Relaxed structures from a DFT study of S on N's site in GaAl7N8 (Cm)

They can include metastable forms and reference structures, such as a clean host or a free molecule. Learned potentials proposed many of the starting structures, and made any amorphous part.

A periodic cell (Al28Ga4N31S, charge -1), relaxed in HSE06:
64
Lattice="-5.0094 -6.2314 -5.3961 5.0094 -6.2314 5.3961 -5.0098 -6.2314 5.3975" pbc="T T T"
Al -5.029 -7.759 -2.722
N -4.479 -9.29 -1.885
Al -2.557 -9.55 -1.754
Al -7.509 -9.378 -1.801
Al -2.47 -6.294 -1.78
N -4.369 -6.249 -1.798
Al -2.445 -3.049 -1.775
N -6.967 -9.325 0.003
Ga -5.023 -9.338 -0.035
N -1.809 -9.215 0.013
Al -4.998 -6.234 -0.015
N -1.953 -6.218 0.019
Ga -0.026 -6.242 0.04
N -1.901 -3.129 0.026
Al -0.018 -3.103 0.038
Al -2.692 -10.896 0.311
Al -7.435 -10.907 0.889
N -4.524 -10.938 0.94
N 0.703 -10.872 0.873
N -4.407 -7.756 0.92
Al -2.505 -7.779 0.909
N 0.644 -7.813 0.924
Al -2.495 -4.67 0.899
N 0.619 -4.642 0.914
N 0.633 -1.585 0.919
S -1.914 -10.899 2.559
N -6.93 -14.074 2.723
Al -5.057 -14.065 2.7
N -1.925 -14.067 2.705
N -6.953 -10.906 2.734
Al -5.035 -10.907 2.721
Al 0.344 -10.901 2.681
Al -0.013 -7.812 2.68
Al -5.055 -7.736 2.696
N -1.92 -7.748 2.702
N -1.898 -4.668 2.69
Al 0.01 -4.669 2.717
N -4.359 -6.216 3.546
N -4.389 -15.591 3.583
N -4.458 -12.495 3.583
N -4.49 -9.312 3.617
N 0.673 -9.32 3.567
N 0.5 -6.278 3.558
Al -2.473 -6.199 3.597
Al 2.433 -6.022 3.64
Al -2.608 -12.672 3.685
Al -2.635 -9.132 3.677
Al -4.973 -15.564 5.393
N -1.902 -12.494 5.379
N -1.96 -9.311 5.377
Ga -0.006 -9.344 5.378
N 3.135 -6.361 5.405
N -1.912 -6.252 5.402
Ga -4.992 -6.233 5.386
Al -0.017 -6.243 5.373
Al -2.492 -10.906 6.231
N 0.641 -10.933 6.265
Al -2.498 -7.789 6.35
N 0.598 -7.764 6.318
Al 2.498 -7.81 6.31
Al -2.489 -14.012 6.35
N -1.793 -10.905 7.903
Al 0.038 -10.904 8.047
N -1.917 -13.955 8.121

A periodic cell (Al28Ga4N31S, charge +1), relaxed in DD-RSH-CAM:
64
Lattice="-5.0094 -6.2314 -5.3961 5.0094 -6.2314 5.3961 -5.0098 -6.2314 5.3975" pbc="T T T"
Al -5.005 -7.786 -2.691
Al -7.528 -9.385 -1.814
N -4.383 -9.345 -1.848
Al -2.491 -9.331 -1.848
N -4.352 -6.26 -1.78
Al -2.457 -6.261 -1.772
Al -2.43 -3.084 -1.77
N -6.968 -9.336 -0.017
Ga -5.033 -9.318 -0.025
N -1.909 -9.328 -0.049
Al -4.998 -6.235 0.005
N -1.957 -6.23 0.024
Ga -0.026 -6.232 0.036
N -1.905 -3.113 0.028
Al -0.021 -3.109 0.037
Al -2.617 -10.9 0.619
Al -7.457 -10.907 0.866
N -4.452 -10.933 0.891
N 0.678 -10.872 0.879
N -4.394 -7.763 0.922
Al -2.507 -7.793 0.906
N 0.603 -7.832 0.926
Al -2.514 -4.668 0.909
N 0.614 -4.639 0.919
N 0.603 -1.573 0.925
N -1.904 -14.065 2.707
N -6.901 -14.012 2.697
Al -5.022 -14.039 2.687
N -6.936 -10.908 2.705
Al -5.008 -10.906 2.703
S -1.857 -10.898 2.699
Al 0.401 -10.902 2.701
Al -5.024 -7.762 2.686
Al 0.005 -7.792 2.707
N -1.903 -7.749 2.708
N -1.894 -4.668 2.692
Al 0.005 -4.67 2.697
N -4.386 -6.223 3.549
Al 2.491 -6.246 3.544
N -4.417 -15.582 3.587
N -4.435 -12.486 3.579
N -4.469 -9.319 3.616
N 0.691 -9.311 3.582
Al -2.492 -6.19 3.586
N 0.593 -6.229 3.587
Al -2.598 -12.702 3.738
Al -2.626 -9.101 3.736
N 3.048 -6.251 5.34
Al -5 -15.583 5.388
N -1.91 -12.494 5.441
N -1.963 -9.312 5.44
Ga 0.001 -9.34 5.395
Al -0.017 -6.252 5.378
N -1.907 -6.241 5.383
Al -2.514 -14.047 6.333
Al -2.508 -10.905 6.301
N 0.6 -10.934 6.309
Al -2.514 -7.753 6.333
Al 2.499 -7.788 6.302
N 0.612 -7.749 6.317
N -1.891 -14.019 8.09
N -1.905 -10.908 8.089
Al -0.007 -10.904 8.088
Ga -0.001 -12.454 10.781

A periodic cell (Al28Ga4N31S, net moment 1 μB), relaxed in DD-RSH-CAM:
64
Lattice="-5.0094 -6.2314 -5.3961 5.0094 -6.2314 5.3961 -5.0098 -6.2314 5.3975" pbc="T T T"
Al -4.983 -7.785 -2.712
N -4.368 -9.343 -1.852
Al -2.482 -9.335 -1.841
N -4.334 -6.261 -1.785
Al -2.446 -6.255 -1.768
Al -2.443 -3.081 -1.799
N -6.918 -9.403 0.015
Ga -5.011 -9.331 -0.023
N -1.911 -9.334 -0.037
Al -4.979 -6.221 0.005
N -1.959 -6.225 0.037
Ga -0.024 -6.242 0.028
N -1.902 -3.114 -0.001
Al -0.018 -3.11 0.023
Al -2.594 -10.915 0.643
Al -7.458 -10.927 0.88
N -4.428 -10.943 0.891
N 0.67 -10.878 0.88
N -4.382 -7.762 0.915
Al -2.501 -7.793 0.915
Al -2.501 -4.652 0.925
N 0.61 -4.638 0.918
N 0.625 -1.575 0.903
N 0.556 -7.839 0.956
N -1.842 -14.069 2.628
N -6.902 -14.014 2.696
Al -5.019 -14.038 2.699
S -1.892 -10.975 2.746
N -6.937 -10.909 2.706
Al -5.012 -10.898 2.692
Al 0.358 -10.91 2.702
Al -5.045 -7.763 2.666
Al -0.009 -7.794 2.721
N -1.914 -7.75 2.72
Al -0.011 -4.657 2.7
N -1.907 -4.636 2.716
Al 2.483 -6.253 3.517
N -4.392 -6.232 3.54
N -4.462 -15.611 3.578
Al -2.546 -15.525 3.634
N -4.484 -12.46 3.563
N -4.476 -9.311 3.604
N 0.677 -9.319 3.582
Al -2.497 -6.177 3.586
N 0.582 -6.225 3.587
Al -2.626 -9.123 3.725
Al -2.656 -12.874 3.831
N 3.051 -6.253 5.311
Al -5.003 -15.579 5.386
N -1.957 -9.307 5.435
Ga 0.005 -9.345 5.399
Al -0.009 -6.251 5.382
N -1.901 -6.25 5.384
N -1.849 -12.435 5.473
Al -2.546 -14.049 6.217
Al -2.502 -10.898 6.299
N 0.623 -10.924 6.314
Al -2.503 -7.759 6.327
N 0.618 -7.753 6.319
Al 2.513 -7.787 6.282
N -1.915 -14.023 8.043
N -1.914 -10.906 8.087
Al -0.016 -10.917 8.079
Ga -0.002 -12.459 10.771

A periodic cell (Al28Ga4N31S, charge -1), relaxed in DD-RSH-CAM:
64
Lattice="-5.0094 -6.2314 -5.3961 5.0094 -6.2314 5.3961 -5.0098 -6.2314 5.3975" pbc="T T T"
Al -5.028 -7.761 -2.721
N -4.478 -9.291 -1.887
Al -2.556 -9.547 -1.755
Al -7.511 -9.38 -1.802
Al -2.469 -6.294 -1.779
N -4.367 -6.249 -1.798
Al -2.443 -3.05 -1.775
N -6.969 -9.326 0
Ga -5.024 -9.338 -0.035
N -1.811 -9.215 0.012
Al -4.997 -6.235 -0.015
N -1.954 -6.218 0.019
Ga -0.024 -6.242 0.04
N -1.902 -3.129 0.026
Al -0.018 -3.103 0.039
Al -2.691 -10.897 0.312
Al -7.437 -10.906 0.888
N -4.523 -10.94 0.939
N 0.704 -10.871 0.875
N -4.405 -7.755 0.919
Al -2.503 -7.778 0.91
N 0.644 -7.815 0.927
Al -2.496 -4.671 0.898
N 0.62 -4.64 0.915
N 0.633 -1.586 0.921
S -1.913 -10.899 2.564
N -6.928 -14.07 2.721
Al -5.057 -14.064 2.699
N -1.925 -14.069 2.706
N -6.952 -10.907 2.732
Al -5.033 -10.908 2.719
Al 0.349 -10.9 2.681
Al -0.012 -7.811 2.682
Al -5.054 -7.736 2.695
N -1.921 -7.747 2.704
N -1.899 -4.668 2.69
Al 0.009 -4.668 2.717
N -4.36 -6.216 3.544
N -4.391 -15.591 3.582
N -4.456 -12.496 3.582
N -4.49 -9.311 3.618
N 0.676 -9.32 3.565
N 0.501 -6.277 3.559
Al -2.475 -6.198 3.594
Al 2.434 -6.025 3.639
Al -2.608 -12.677 3.687
Al -2.636 -9.127 3.681
Al -4.974 -15.563 5.394
N -1.903 -12.497 5.381
N -1.962 -9.309 5.379
Ga -0.004 -9.343 5.378
N 3.132 -6.361 5.403
N -1.914 -6.251 5.4
Ga -4.991 -6.234 5.387
Al -0.019 -6.242 5.374
Al -2.492 -10.905 6.232
Al -2.49 -14.015 6.35
N 0.641 -10.934 6.266
Al -2.5 -7.787 6.35
N 0.599 -7.762 6.318
Al 2.499 -7.809 6.31
N -1.795 -10.905 7.904
Al 0.035 -10.905 8.045
N -1.914 -13.959 8.118
